Relaxed structures: amorphous SiO2/HfO2 with an oxide layer of 75% Ta and 25% C

Each slab has the added oxide between SiO2 below and HfO2 above. Learned potentials melted, quenched and relaxed it. DFT then relaxed only its middle, for up to 12 steps.

A slab (C2Hf24O115Si24Ta6), relaxed in r2SCAN:
171
Lattice="10.5 0 0 0 10.5 0 0 0 30" pbc="T T F"
O 2.996 5.014 5.054
O 5.246 6.572 5.394
O 5.366 3.873 5.455
Si 4.455 5.193 5.757
O 0.257 4.085 6.018
O 7.318 8.254 5.989
Si 1.819 4.564 6.121
O 7.016 1.911 6.194
O 10.146 8.079 6.343
Si 5.887 7.631 6.479
O 3.101 0.407 6.575
O 2.465 3.141 6.643
Si 5.922 2.995 6.715
O 4.772 8.794 6.732
O 1.563 6.036 6.785
Si 8.675 8.676 6.827
O 8.685 10.321 6.876
Si 8.118 1.306 7.228
Si 0.922 7.451 7.224
O 2.119 8.527 7.161
Si 3.167 1.871 7.323
O 9.255 2.443 7.338
Si 3.418 9.474 7.308
O 4.248 5.209 7.415
O 4.739 2.2 7.471
Si 10.026 3.853 7.472
O 6.521 4.073 7.806
O 9.201 5.213 7.872
O 6.17 6.789 7.853
Si 5.619 5.339 8.325
O 8.483 7.932 8.253
O 7.323 1.287 8.642
O 0.644 3.569 8.626
O 0.328 7.123 8.717
O 2.486 1.594 8.778
Si 9.276 6.598 8.771
O 3.622 9.763 8.911
Si 2.821 0.331 9.844
O 5.349 5.218 9.874
O 9.373 0.587 9.964
Si 7.984 1.403 10.084
Si 1.083 3.562 10.133
O 8.739 6.525 10.338
O 1.35 10.314 10.32
O 8.296 2.928 10.59
O 2.628 3.695 10.579
O 0.329 4.865 10.704
Si 0.165 0.73 10.918
O 0.604 2.268 10.948
O 6.957 0.742 11.128
O 3.622 0.534 11.264
Si 5.479 5.262 11.467
O 9.196 8.818 11.691
Si 8.98 7.225 11.802
O 6.934 4.711 11.936
O 5.301 6.791 11.957
Si 8.09 3.593 12.07
Si 2.909 3.757 12.191
O 4.394 4.34 12.195
Si 0.231 5.067 12.299
O 10.249 0.478 12.463
O 10.31 6.603 12.52
Si 6.916 1.005 12.723
O 9.434 4.18 12.757
Si 3.798 0.943 12.86
O 1.681 4.611 12.884
O 7.779 7.121 12.906
O 2.989 2.345 12.974
Si 9.28 9.8 12.99
O 7.617 2.418 13.072
O 5.392 1.098 13.17
O 7.8 10.341 13.418
Ta 6.044 7.185 13.693
O 3.399 0.004 14.132
O 4.932 5.699 14.287
O 5.457 8.833 14.292
O 9.925 9.104 14.262
O 7.148 4.074 15.337
O 6.67 6.787 15.487
O 1.304 7.423 15.502
O 1.8 3.651 15.651
C 8.216 3.79 15.72
Ta 4.52 9.912 15.673
Ta 10.101 8.357 16.003
O 9.279 3.512 16.055
Ta 5.233 5.338 16.137
O 9.181 6.801 16.369
O 4.821 1.034 16.498
C 1.408 2.953 16.474
O 4.721 3.622 16.637
O 3.258 9.059 16.592
O 3.865 6.38 16.799
O 8.613 9.237 16.797
Ta 2.202 7.356 17.129
Hf 7.462 7.643 17.144
O 5.891 9.041 17.239
O 1.008 2.206 17.283
O 0.74 8.882 17.479
O 6.448 5.647 17.632
O 1.251 5.847 17.674
O 7.005 2.329 17.808
Ta 5.298 2.275 17.993
O 2.283 7.83 19.09
O 4.907 0.634 19.194
O 7.325 7.533 19.188
O 2.071 0.498 19.313
O 2.09 3.803 19.338
O 4.953 3.863 19.299
O 10.016 0.507 19.394
O 10.01 3.886 19.378
O 4.808 7.436 19.449
O 10.177 7.385 19.447
Hf 5.808 9.247 19.365
Hf 0.786 5.501 19.57
Hf 5.913 5.736 19.597
Hf 0.802 9.312 19.594
Hf 0.871 2.161 19.694
O 7.391 9.622 20.48
O 7.598 2.242 20.631
O 7.535 5.506 20.69
Hf 8.766 7.419 20.779
Hf 3.46 0.547 20.864
Hf 8.656 0.586 20.872
Hf 8.693 3.833 20.903
Hf 3.489 3.855 20.863
O 2.257 5.781 20.92
Hf 3.314 7.538 20.868
O 2.195 2.177 21.206
O 2.158 9.228 21.154
O 4.723 9.285 21.2
O 4.749 5.631 21.313
O 9.969 5.709 21.331
O 9.9 9.171 21.28
O 4.655 2.199 21.391
O 10.081 2.224 21.367
O 3.573 0.468 22.985
O 8.824 0.468 22.974
O 3.574 3.946 22.983
O 8.825 3.945 22.975
O 3.587 7.456 22.98
O 8.838 7.456 22.97
O 0.854 0.458 23.18
O 6.102 0.458 23.18
O 0.854 3.951 23.181
O 6.103 3.951 23.179
O 0.865 7.455 23.171
O 6.113 7.456 23.168
Hf 4.986 2.205 23.471
Hf 10.238 2.204 23.464
Hf 4.998 5.704 23.462
Hf 10.25 5.703 23.457
Hf 4.997 9.206 23.464
Hf 10.25 9.205 23.456
Hf 2.328 0.456 24.571
Hf 7.581 0.457 24.563
Hf 2.329 3.951 24.57
Hf 7.581 3.951 24.563
Hf 2.336 7.453 24.564
Hf 7.587 7.454 24.556
O 8.874 2.206 24.943
O 3.632 5.704 24.934
O 8.882 5.703 24.926
O 3.632 9.207 24.936
O 8.883 9.208 24.925
O 1.18 2.204 24.994
O 3.624 2.207 24.952
O 6.433 2.206 24.992
O 1.191 5.707 24.988
O 6.442 5.709 24.984
O 1.19 9.201 24.987
O 6.444 9.203 24.986

A slab (C2Hf24O115Si24Ta6), relaxed in r2SCAN:
171
Lattice="10.5 0 0 0 10.5 0 0 0 30" pbc="T T F"
O 10.183 8.895 5.197
O 0.717 1.18 5.42
O 10.373 3.712 5.545
O 9.416 6.224 5.468
O 7.665 4.291 5.817
O 4.187 0.811 5.915
Si 0.645 10.102 5.892
O 5.076 3.48 5.96
Si 9.2 7.764 5.963
O 7.568 8.087 6.016
O 2.205 9.547 6.048
O 2.51 2.918 6.096
Si 9.216 4.729 6.121
Si 0.905 2.618 6.222
O 4.89 8.663 6.37
Si 3.995 2.358 6.489
O 5.842 6.102 6.527
Si 6.223 4.49 6.565
Si 3.746 9.859 6.588
Si 6.169 7.696 6.825
O 10.27 10.38 7.225
O 9.73 7.758 7.497
O 0.59 2.769 7.842
O 9.373 4.705 7.752
O 4.166 2.169 8.109
O 6.368 3.982 8.093
Si 9.988 9.17 8.239
O 3.679 10.112 8.208
O 6.127 0.39 8.39
O 6.428 7.874 8.449
Si 10.389 3.931 8.764
Si 4.596 0.791 8.871
O 0.977 9.071 8.859
O 8.571 9.499 8.916
O 0.959 4.91 9.447
Si 7.244 10.273 9.475
Si 6.066 4.492 9.649
O 9.584 3.145 9.931
Si 6.913 7.518 9.933
O 6.167 6.073 10.071
O 7.835 1.093 10.177
O 4.56 4.135 10.152
O 2.002 7.139 10.333
Si 1.343 8.616 10.358
O 4.599 0.89 10.46
O 7.103 3.636 10.53
O 8.398 7.105 10.473
O 6.666 9.073 10.513
Si 8.288 2.557 10.692
Si 1.369 5.714 10.783
O 2.296 9.655 11.114
O 10.443 8.591 11.203
Si 3.912 4.153 11.641
O 2.463 4.896 11.627
Si 9.512 7.331 11.612
O 0.037 6.065 11.674
Si 4.597 1.296 12.033
O 3.688 2.629 12.143
O 8.557 2.332 12.266
O 6.084 1.501 12.586
O 4.923 4.872 12.681
Si 2.538 9.786 12.707
O 3.896 0.114 12.88
O 8.798 7.708 13.042
Si 7.542 1.613 13.304
O 2.638 8.28 13.337
O 1.281 0.024 13.41
O 9.055 4.705 13.432
O 8.085 0.059 13.5
Si 4.911 4.928 14.318
Ta 8.346 8.946 14.402
C 9.044 4.88 14.568
O 3.384 5.503 14.615
O 7.496 2.356 14.705
Ta 2.454 7.102 14.809
Si 0.76 0.198 14.933
O 6.018 5.974 14.875
O 5.079 3.507 15.012
O 6.561 8.893 15.014
O 0.269 1.751 15.134
O 0.849 3.899 15.159
O 9.999 9.664 15.182
C 1.107 2.774 15.494
O 0.758 7.062 15.508
O 4.601 0.272 15.689
O 8.962 5.121 15.711
O 8.525 7.739 16.042
O 1.879 10.329 16.007
O 2.153 2.433 16.205
O 3.307 7.893 16.152
Hf 6.322 2.642 16.316
Hf 6.946 6.463 16.569
O 7.077 0.616 16.719
Ta 5.802 9.656 16.669
Ta 3.274 0.963 16.991
O 6.848 4.47 17.051
Hf 10.34 8.073 17.06
O 5.507 7.678 17.187
O 4.559 2.231 17.381
O 4.235 9.865 17.929
O 7.904 2.545 17.951
O 9.518 9.796 17.978
Hf 3.513 7.845 18.209
O 1.59 8.639 18.23
O 9.952 6.822 18.408
O 6.904 9.474 18.391
O 7.346 6.22 18.638
Ta 8.038 0.682 18.658
O 2.279 0.832 18.737
O 2.977 6.002 18.733
Ta 7.79 4.286 18.93
O 6.138 1.205 19.248
O 9.835 1.354 19.248
O 9.628 4.317 19.45
Hf 0.53 10.039 19.363
O 6.074 4.319 19.769
O 4.786 8.035 19.823
Hf 6.033 9.642 20.214
Hf 2.708 4.944 20.345
Hf 6.183 6.528 20.449
Hf 9.757 6.751 20.415
O 1.424 3.218 20.454
O 3.962 3.176 20.465
O 10.418 8.592 20.464
O 7.862 0.215 20.61
Hf 2.724 1.606 20.555
O 7.912 2.94 20.593
Hf 5.892 2.49 20.695
Hf 9.961 2.701 20.681
O 7.249 8.175 20.68
O 4.478 0.52 21.05
O 0.935 5.782 21.007
O 0.984 0.62 21.068
O 4.376 5.715 21.122
O 8.014 5.684 21.054
O 2.665 1.727 22.675
O 6.165 1.724 22.675
O 9.671 1.729 22.677
O 2.664 6.976 22.673
O 6.168 6.973 22.671
O 9.676 6.979 22.674
O 2.662 4.449 22.872
O 6.164 4.447 22.868
O 9.665 4.449 22.868
O 2.666 9.7 22.875
O 6.165 9.697 22.869
O 9.668 9.699 22.873
Hf 0.916 0.315 23.161
Hf 4.415 0.313 23.16
Hf 7.915 0.311 23.16
Hf 0.914 5.566 23.157
Hf 4.413 5.561 23.154
Hf 7.914 5.561 23.156
Hf 2.661 2.976 24.26
Hf 6.162 2.975 24.26
Hf 9.665 2.978 24.261
Hf 2.666 8.225 24.26
Hf 6.165 8.223 24.258
Hf 9.668 8.227 24.262
O 0.915 1.685 24.633
O 4.413 1.68 24.633
O 7.911 1.68 24.631
O 0.915 6.933 24.634
O 4.417 6.928 24.627
O 7.916 6.93 24.627
O 0.911 4.127 24.687
O 4.414 4.121 24.681
O 7.913 4.122 24.683
O 0.917 9.375 24.69
O 4.417 9.37 24.685
O 7.914 9.371 24.686

A slab (C2Hf24O115Si24Ta6), relaxed in r2SCAN:
171
Lattice="10.5 0 0 0 10.5 0 0 0 30" pbc="T T F"
O 1.71 0.561 5.238
O 2.025 3.406 5.366
O 2.77 6.049 5.628
O 9.518 6.581 5.618
O 8.828 3.955 5.677
O 4.935 7.755 5.741
O 2.35 8.626 5.746
O 10.242 9.147 5.712
Si 1.447 2 5.959
O 10.325 1.927 6.082
Si 1.227 9.735 6.082
O 7.623 1.511 6.187
Si 3.375 7.465 6.197
Si 2.111 4.739 6.342
O 7.717 8.217 6.293
Si 9.323 7.994 6.4
Si 8.882 2.516 6.454
Si 9.522 5.212 6.461
Si 6.15 8.318 6.713
O 0.576 4.932 6.84
O 5.924 9.937 6.805
Si 6.875 0.625 7.353
O 2.175 1.933 7.416
O 3.033 4.495 7.638
O 1.116 10.161 7.671
O 8.635 5.38 7.828
O 3.365 7.484 7.822
O 9.944 7.774 7.907
O 8.842 2.826 8.052
O 5.944 7.46 8.093
O 8.086 10.448 8.198
O 5.98 1.523 8.345
Si 1.67 0.915 8.569
Si 8.258 4.146 8.803
Si 4.543 7.228 8.911
O 6.67 3.954 9.027
Si 3.415 4.426 9.193
O 2.801 0.328 9.544
Si 5.82 2.651 9.485
O 4.294 3.115 9.522
O 4.268 5.763 9.541
Si 10.276 8.042 9.459
O 0.782 1.89 9.562
O 9.868 9.568 9.819
Si 8.435 10.286 9.794
O 1.306 7.891 10.016
O 4.575 8.358 10.027
O 2.098 4.202 10.12
O 8.917 4.293 10.243
O 9.381 7.066 10.404
O 8.63 1.249 10.487
Si 1.369 2.878 10.745
O 7.374 9.517 10.767
O 6.247 2.097 10.963
Si 2.72 0.426 11.174
O 2.408 1.951 11.599
Si 1.6 8.293 11.595
Si 4.401 8.748 11.573
Si 7.644 1.696 11.688
O 1.552 9.922 11.722
O 4.137 10.348 11.659
O 0.272 3.428 11.781
Si 9.295 4.072 11.789
Si 9.47 7.052 12.034
O 3.101 7.879 12.065
O 4.83 5.2 12.18
O 5.737 8.464 12.409
Si 7.224 9.207 12.441
O 8.29 2.966 12.454
O 9.213 5.517 12.526
O 0.463 7.555 12.473
O 8.428 8.111 12.654
O 7.555 0.428 12.789
C 4.028 4.738 12.862
O 3.228 4.288 13.577
O 6.962 9.265 14.285
O 3.804 10.027 14.333
O 6.322 4.38 14.577
Ta 7.677 0.5 15.085
O 6.004 1.017 15.244
O 3.037 2.073 15.241
O 0.493 3.323 15.187
Ta 5.208 9.389 15.245
C 6.975 4.674 15.482
O 2.253 5.929 15.487
O 8.771 2.002 15.562
Hf 2.452 3.874 15.738
O 4.545 7.747 15.76
O 1.917 8.863 15.852
Hf 2.676 0.335 15.974
O 7.669 4.989 16.369
O 0.798 0.814 16.646
Ta 2.698 7.344 16.581
O 7.875 10.064 16.633
Ta 10.283 2.449 16.673
O 4.441 10.268 16.781
O 4.029 4.353 16.985
O 1.397 3.508 17.426
O 1.466 6.773 18.016
O 9.46 3.636 18.141
O 3.872 6.82 18.181
O 9.606 1.119 18.415
O 2.626 9.142 18.357
O 6.196 3.695 18.516
O 6.252 6.162 18.521
O 9.703 9.09 18.518
O 6.196 1.081 18.576
O 2.744 1.193 18.56
O 9.478 6.167 18.594
O 6.109 9.049 18.553
Ta 4.561 4.947 18.68
Hf 7.88 10.098 18.749
Hf 0.717 5.002 18.755
Hf 0.886 10.222 18.817
Hf 7.844 4.967 18.893
Hf 4.405 10.209 18.889
O 2.71 4.569 19.272
Hf 2.654 7.486 19.854
Ta 6.165 2.308 19.988
Hf 9.576 2.3 20.041
Hf 6.081 7.586 20.013
Hf 9.705 7.633 20.006
Hf 2.602 2.574 20.056
O 4.535 3.413 20.152
O 0.706 3.479 20.177
O 0.985 8.735 20.221
O 7.907 8.654 20.205
O 7.863 3.426 20.281
O 4.294 8.72 20.276
O 7.875 0.92 20.435
O 0.844 0.969 20.431
O 4.54 1.003 20.495
O 0.882 6.204 20.465
O 4.466 6.152 20.469
O 7.84 6.15 20.512
O 2.646 2.095 22.123
O 6.146 2.102 22.128
O 9.64 2.099 22.117
O 2.655 7.343 22.118
O 9.645 7.345 22.113
O 6.161 7.35 22.122
O 2.651 4.816 22.319
O 6.15 4.823 22.325
O 9.65 4.816 22.315
O 2.653 10.068 22.31
O 6.151 10.072 22.317
O 9.648 10.071 22.307
Hf 0.899 0.683 22.596
Hf 4.401 0.686 22.609
Hf 7.899 0.69 22.602
Hf 0.9 5.929 22.6
Hf 4.401 5.934 22.607
Hf 7.903 5.938 22.604
Hf 2.647 3.345 23.71
Hf 9.646 3.346 23.706
Hf 6.148 3.352 23.715
Hf 2.652 8.597 23.701
Hf 6.156 8.6 23.707
Hf 9.651 8.599 23.697
O 0.891 2.049 24.072
O 4.394 2.052 24.084
O 7.899 2.057 24.08
O 0.898 4.493 24.134
O 4.395 4.495 24.139
O 7.9 4.5 24.136
O 0.9 7.302 24.066
O 4.406 7.303 24.077
O 7.911 7.306 24.079
O 0.902 9.743 24.121
O 4.401 9.743 24.131
O 7.904 9.75 24.129

A slab (C2Hf24O115Si24Ta6), relaxed in r2SCAN:
171
Lattice="10.5 0 0 0 10.5 0 0 0 30" pbc="T T F"
O 8.546 9.016 5.199
O 9.991 1.163 5.396
O 8.214 6.169 5.428
O 1.482 3.083 5.824
O 9.409 3.753 5.841
O 6.736 4.058 6.024
Si 7.879 7.685 5.962
Si 9.007 10.452 5.95
O 2.165 5.665 6.108
O 6.249 7.796 6.117
O 7.59 0.715 6.167
Si 10.462 2.546 6.185
Si 8.198 4.75 6.271
O 4.088 3.887 6.445
O 3.49 7.952 6.411
Si 2.477 4.132 6.592
O 5.176 10.099 6.633
Si 4.969 8.501 6.856
Si 2.273 7.023 7.006
Si 5.566 3.624 7.073
O 0.841 7.789 7.055
Si 6.334 0.602 7.186
O 9.816 9.944 7.275
O 5.664 2.043 7.386
O 8.616 7.689 7.4
O 10.492 2.224 7.767
Si 10.016 8.405 7.776
O 8.33 4.993 7.888
O 2.137 4.033 8.177
O 4.992 8.235 8.444
O 5.89 4.426 8.472
O 2.608 6.528 8.531
O 6.987 0.029 8.55
Si 0.138 1.546 9.216
Si 7.31 4.896 9.152
O 1.147 0.256 9.32
Si 2.189 5.162 9.348
O 10.105 8.311 9.359
O 9.103 1.305 9.64
Si 7.706 0.547 9.9
Si 4.304 8.299 9.891
O 7.236 6.293 10.025
O 2.692 8.677 9.973
O 7.922 3.866 10.236
O 0.802 2.527 10.286
O 0.854 5.086 10.3
O 6.599 1.564 10.503
O 3.279 4.797 10.469
O 4.653 6.845 10.532
O 4.981 9.621 10.605
Si 1.753 9.884 10.568
Si 9.568 8.801 10.807
O 8.241 9.756 10.752
Si 0.713 3.763 11.296
Si 4.457 5.407 11.369
O 0.435 9.424 11.438
O 5.314 3.948 11.5
O 2.745 0.191 11.579
Si 7.639 6.741 11.566
O 9.066 7.496 11.607
Si 5.958 2.412 11.746
Si 8.216 3.925 11.843
Si 4.297 10.318 11.923
O 9.784 3.748 12.06
O 6.547 7.652 12.332
O 4.986 1.247 12.377
O 7.789 5.374 12.422
O 1.763 3.539 12.494
O 7.312 2.799 12.598
O 4.433 6.156 12.844
O 4.346 9.032 12.946
Si 5.162 7.624 13.185
Hf 1.526 2.925 14.373
O 10.455 1.7 14.63
O 0.063 4.808 14.627
O 5.63 3.969 14.817
O 5.467 7.696 14.771
C 10.08 5.836 14.899
O 2.672 1.486 14.988
C 6.7 4.297 15.128
O 9.583 6.847 15.127
O 2.611 4.305 15.303
O 7.769 4.625 15.443
O 5.299 0.944 15.792
O 8.482 0.508 15.964
Ta 10.283 1.108 16.395
O 3.661 6.533 16.574
Ta 4.899 7.963 16.556
O 3.677 9.41 16.61
Hf 3.469 0.939 16.663
Ta 6.84 0.741 16.792
O 0.807 10.149 16.834
O 0.75 2.663 16.971
Ta 2.838 4.906 17.009
O 1.195 5.809 17.124
O 6.917 2.531 17.32
O 3.863 2.956 17.308
O 6.169 6.674 17.345
O 6.222 9.399 17.258
O 9.954 1.089 18.584
Hf 5.472 3.104 18.563
O 4.467 4.984 18.595
O 7.417 0.423 18.722
O 2.192 0.949 18.697
O 4.922 0.896 18.66
O 9.964 8.003 18.729
O 4.689 8.092 18.814
O 2.051 4.378 18.876
O 9.947 4.481 18.857
O 1.943 8.031 18.865
O 6.92 4.63 18.983
Hf 0.598 6.3 19.01
Hf 0.71 9.711 18.954
Hf 0.639 2.801 19.083
Ta 5.977 6.331 19.202
O 7.105 8.027 19.257
Ta 5.961 9.675 19.294
Hf 3.363 1.069 20.32
Hf 8.559 1.054 20.33
O 4.436 2.879 20.328
Hf 8.506 4.432 20.336
Hf 3.253 8.056 20.348
Hf 3.329 4.61 20.414
Hf 8.73 8.006 20.41
O 9.752 9.821 20.474
O 9.743 2.701 20.587
O 9.694 6.246 20.58
O 4.529 6.343 20.625
O 4.497 9.801 20.602
O 7.228 2.674 20.719
O 1.937 6.256 20.739
O 1.954 9.812 20.738
O 1.941 2.697 20.784
O 7.205 6.211 20.833
O 7.137 9.876 20.872
O 3.084 1.009 22.462
O 8.336 1.011 22.471
O 3.082 4.513 22.464
O 8.333 4.514 22.471
O 3.084 8.012 22.463
O 8.335 8.01 22.47
O 0.556 1.016 22.662
O 5.808 1.018 22.662
O 0.554 4.516 22.659
O 5.807 4.517 22.663
O 0.557 8.015 22.661
O 5.809 8.018 22.664
Hf 1.67 2.767 22.947
Hf 1.671 6.266 22.947
Hf 1.672 9.766 22.948
Hf 6.922 2.767 22.954
Hf 6.923 6.267 22.956
Hf 6.924 9.767 22.955
Hf 4.335 1.015 24.048
Hf 4.335 4.516 24.048
Hf 4.335 8.016 24.049
Hf 9.588 1.016 24.054
Hf 9.588 4.515 24.053
Hf 9.588 8.015 24.053
O 3.04 2.764 24.418
O 8.292 2.767 24.427
O 3.042 6.267 24.419
O 8.293 6.267 24.43
O 3.042 9.764 24.421
O 8.294 9.763 24.428
O 0.233 2.767 24.475
O 5.481 2.766 24.476
O 0.235 6.265 24.474
O 5.482 6.266 24.476
O 0.234 9.767 24.474
O 5.482 9.768 24.475

A slab (C2Hf24O115Si24Ta6), relaxed in r2SCAN:
171
Lattice="10.5 0 0 0 10.5 0 0 0 30" pbc="T T F"
O 1.194 2.421 5.275
O 9.444 0.815 5.634
O 3.773 2.955 5.7
O 1.853 4.984 5.657
O 1.628 7.661 5.752
O 5.391 8.342 5.909
O 7.312 9.922 5.933
O 5.031 0.62 6.049
Si 2.246 3.444 5.992
O 3.962 6.274 5.979
Si 0.433 1.247 6.096
O 1.341 10.381 6.053
O 9.752 8.802 6.223
Si 2.404 6.354 6.347
O 6.418 5.698 6.48
Si 0.856 8.887 6.491
Si 5.823 9.786 6.522
Si 8.786 10.09 6.486
Si 4.861 2.137 6.607
O 6.269 3.005 6.619
Si 5.295 6.881 6.622
Si 6.443 4.4 7.472
O 0.125 1.775 7.6
O 2.088 3.343 7.591
O 2.34 6.485 7.976
O 1.108 8.76 8.088
O 8.699 10.322 8.101
O 4.353 1.982 8.158
O 5.27 7.155 8.224
O 5.719 9.681 8.151
O 5.158 4.375 8.467
O 7.704 4.504 8.503
Si 0.986 2.712 8.58
Si 1.553 7.498 8.99
O 7.595 8.192 9.13
Si 5.941 8.342 9.08
O 0.121 3.906 9.227
Si 4.691 3.055 9.293
Si 8.378 9.578 9.484
O 1.55 1.741 9.771
O 0.624 6.489 9.788
O 5.859 2.288 10.126
Si 7.626 4.915 10.116
O 2.444 8.22 10.137
Si 10.483 5.115 10.322
O 9.782 9.558 10.296
O 3.586 3.547 10.353
O 8.974 5.67 10.433
O 7.366 10.325 10.532
O 6.367 5.805 10.636
O 5.458 8.269 10.587
O 7.637 3.696 11.193
Si 1.435 1.326 11.331
O 3.86 6.424 11.316
Si 5.41 6.835 11.398
Si 6.463 2.662 11.587
Si 2.829 7.675 11.604
Si 10.106 10.345 11.688
O 10.299 1.555 11.758
O 0.475 4.582 11.765
O 1.242 10.225 11.761
Si 3.609 3.25 11.962
O 2.691 1.91 12.126
Si 7.383 10.458 12.159
O 7.253 1.54 12.42
O 5.157 3.096 12.439
O 1.591 7.055 12.452
O 3.631 8.788 12.48
O 8.863 9.942 12.648
O 3.007 4.426 12.828
O 6.161 9.786 12.929
O 5.706 7.256 12.952
Si 5.02 8.708 13.328
Ta 1.463 5.395 13.385
Hf 9.604 3.1 13.893
O 7.709 3.902 14.056
O 1.182 3.156 14.19
O 10.286 5.258 14.297
O 9.265 1.364 14.584
O 4.565 9.077 14.837
O 3.468 1.472 14.908
O 2.464 6.012 14.868
C 7.267 4.265 15.222
O 9.257 7.616 15.737
Ta 2.049 2.667 15.84
O 6.344 3.548 15.758
O 7.753 5.269 15.812
O 9.461 3.371 16.014
Ta 3.85 10.451 15.954
O 0.997 1.157 16.122
C 8.482 8.485 16.109
O 3.604 3.968 16.436
Hf 9.827 5.446 16.369
O 7.219 8.315 16.397
O 8.825 9.751 16.388
Hf 9.502 1.463 16.577
O 5.508 0.532 16.708
O 1.187 4.225 16.66
Ta 2.635 5.748 16.78
O 0.933 6.785 16.82
Hf 5.065 2.619 17.038
O 2.663 9.581 17.039
O 4.199 6.681 17.261
O 3.18 1.626 17.381
O 7.822 1.222 17.745
Ta 7.096 9.912 17.67
O 9.558 5.738 18.346
O 0.262 1.712 18.359
Hf 1.799 0.274 18.519
O 6.958 5.852 18.454
O 5.576 8.923 18.452
O 5.791 2.685 18.73
O 2.055 5.761 18.691
O 0.437 9.193 18.753
Ta 5.359 6.705 18.917
Hf 0.453 7.125 18.919
O 8.104 9.375 19.037
O 4.511 5.153 19.468
O 3.334 0.056 19.702
O 8.92 3.592 19.774
Hf 8.103 5.727 20.05
Hf 7.223 2.299 20.073
Hf 10.485 2.482 20.218
O 9.367 7.481 20.205
O 4.003 7.569 20.15
Hf 4.801 9.512 20.265
Hf 9.668 9.645 20.339
O 8.875 1.013 20.403
Hf 2.887 5.739 20.491
O 0.881 0.507 20.586
O 6.207 0.48 20.628
O 6.557 7.179 20.557
O 1.387 3.979 20.694
O 1.459 7.224 20.689
O 6.79 4.122 20.785
O 5.034 2.247 22.328
O 10.284 2.248 22.326
O 5.033 5.75 22.327
O 10.283 5.75 22.325
O 5.033 9.247 22.326
O 10.283 9.25 22.325
O 2.312 2.241 22.523
O 7.561 2.242 22.523
O 2.312 5.739 22.522
O 7.562 5.74 22.524
O 2.311 9.241 22.522
O 7.561 9.241 22.522
Hf 1.198 0.491 22.811
Hf 6.448 0.49 22.81
Hf 1.199 3.991 22.811
Hf 6.449 3.992 22.812
Hf 1.199 7.491 22.809
Hf 6.449 7.491 22.811
Hf 3.784 2.24 23.913
Hf 9.035 2.241 23.912
Hf 3.784 5.74 23.912
Hf 9.035 5.741 23.91
Hf 3.785 9.239 23.91
Hf 9.035 9.241 23.911
O 2.639 0.49 24.337
O 5.08 0.492 24.283
O 7.889 0.491 24.335
O 10.33 0.496 24.284
O 2.639 3.99 24.337
O 5.079 3.995 24.283
O 7.889 3.991 24.339
O 10.33 3.996 24.281
O 2.639 7.489 24.335
O 5.08 7.495 24.284
O 7.89 7.491 24.336
O 10.33 7.496 24.281
